Relaxed surfaces of IrCuTe4 (P21/c)

Miller indices refer to the conventional cell with roughly a = 6.5 Å, b = 6.5 Å, c = 6.5 Å, beta = 90.2°. A slab's termination, or an adsorbate's site, needn't be the most stable one. Unless it was free, the lattice is the bulk crystal's, which may come from another functional.

A (100) slab (4 Cu, 4 Ir and 16 Te atoms), relaxed in r2SCAN+rVV10:
24
Lattice="6.4998 0 0 0 6.5111 0 0 0 27.5269" pbc="T T F"
Te 0.208 0.605 7.918
Te 4.564 2.591 7.856
Cu 2.357 1.67 8.507
Te 1.092 3.958 9.614
Te 4.264 5.464 9.646
Ir 3.513 3.07 10.469
Ir 0.145 6.343 10.474
Te 2.587 0.658 11.233
Te 5.893 2.239 11.268
Te 2.752 3.848 12.893
Te 6.009 5.529 12.932
Cu 0.315 3.036 13.717
Cu 3.599 6.292 13.81
Te 1.162 0.592 14.634
Te 4.405 2.273 14.595
Te 1.327 3.913 16.294
Te 4.521 5.495 16.259
Ir 3.769 3.087 17.053
Ir 0.401 6.326 17.058
Te 2.822 0.702 17.913
Te 6.15 2.209 17.881
Cu 1.557 4.926 19.02
Te 3.706 3.861 19.609
Te 5.85 5.846 19.671

A (100) slab (4 Cu, 4 Ir and 16 Te atoms), relaxed in r2SCAN+rVV10 with the first 12 atoms held:
24
Lattice="6.4998 0 0 0 6.5111 0 0 0 25.8774" pbc="T T F"
Te 2.754 4.051 10.414
Te 6.004 5.716 10.414
Cu 3.582 0 11.264
Cu 0.332 3.256 11.264
Te 1.16 0.796 12.114
Te 4.41 2.46 12.114
Te 1.297 4.118 13.763
Te 4.547 5.649 13.763
Ir 0.443 0 14.566
Ir 3.693 3.256 14.566
Te 2.838 0.862 15.368
Te 6.088 2.393 15.368
Te 1.142 4.173 7.111
Te 4.392 5.593 7.111
Ir 3.443 3.327 8.045
Ir 0.193 6.44 8.045
Te 2.619 0.867 8.534
Te 5.869 2.388 8.534
Te 3.049 4.048 17.122
Te 6.299 5.719 17.122
Cu 3.812 0.182 17.685
Cu 0.562 3.074 17.685
Te 1.436 0.786 18.74
Te 4.686 2.469 18.74

A (001) slab (4 Cu, 4 Ir and 16 Te atoms), relaxed in r2SCAN+rVV10:
24
Lattice="6.5111 0 0 0 6.6072 0 0 0 25.8264" pbc="T T F"
Te 4.216 5.619 7.096
Te 0.894 3.979 7.214
Cu 3.308 3.389 8.175
Ir 0.011 6.258 8.194
Te 5.721 2.164 8.632
Te 2.442 0.479 8.793
Te 2.437 3.826 10.548
Te 5.622 5.494 10.454
Cu 6.394 2.939 11.176
Ir 3.223 6.263 11.279
Te 0.809 0.435 12.144
Te 3.99 2.084 12.101
Te 0.735 3.761 13.725
Te 4.065 5.41 13.682
Ir 6.479 6.189 14.548
Cu 3.138 2.905 14.65
Te 5.693 2.019 15.278
Te 2.367 0.35 15.373
Te 5.697 5.366 17.034
Te 2.465 3.68 17.195
Ir 3.267 6.194 17.633
Cu 0.052 2.456 17.652
Te 4.149 1.866 18.613
Te 0.96 0.226 18.731

A (201) slab (8 Cu, 8 Ir and 32 Te atoms), relaxed in r2SCAN+rVV10:
48
Lattice="6.5111 0 0 0 14.3836 0 0 0 25.478" pbc="T T F"
Te 3.995 2.015 7.198
Te 2.332 12.726 7.308
Te 4.277 10.622 7.673
Te 2.208 6.573 7.823
Cu 3.166 4.242 7.988
Ir 0.085 11.63 8.042
Te 5.753 4.342 8.399
Te 0.875 1.353 8.663
Ir 3.231 0.215 9.072
Cu 0.042 6.966 9.23
Te 0.907 9.57 9.238
Te 5.676 13.589 9.282
Te 4.015 7.379 9.896
Cu 3.39 9.986 10.168
Te 2.399 3.985 10.389
Ir 6.486 2.978 10.615
Te 2.45 12.694 10.775
Te 4.105 1.815 10.973
Te 5.765 10.356 11.461
Te 0.83 6.856 11.755
Cu 6.471 13.004 11.847
Ir 3.262 5.835 12.033
Te 5.637 4.696 12.424
Te 0.764 1.23 12.456
Te 4.019 13.31 13.022
Te 2.381 9.844 13.054
Ir 0.006 8.706 13.445
Cu 3.216 1.536 13.631
Te 4.085 7.685 13.723
Te 2.509 4.185 14.017
Te 0.85 12.726 14.505
Te 5.706 1.846 14.703
Ir 3.231 11.562 14.863
Te 5.654 10.555 15.089
Cu 0.134 4.554 15.31
Te 0.76 7.161 15.582
Te 2.421 0.951 16.196
Te 4.162 4.97 16.24
Cu 3.298 7.574 16.248
Ir 6.486 14.325 16.406
Te 4.13 13.187 16.815
Te 2.498 10.198 17.078
Ir 3.341 2.911 17.436
Cu 6.422 10.298 17.49
Te 5.463 7.967 17.655
Te 1.021 3.918 17.805
Te 5.588 1.814 18.17
Te 0.74 12.525 18.28
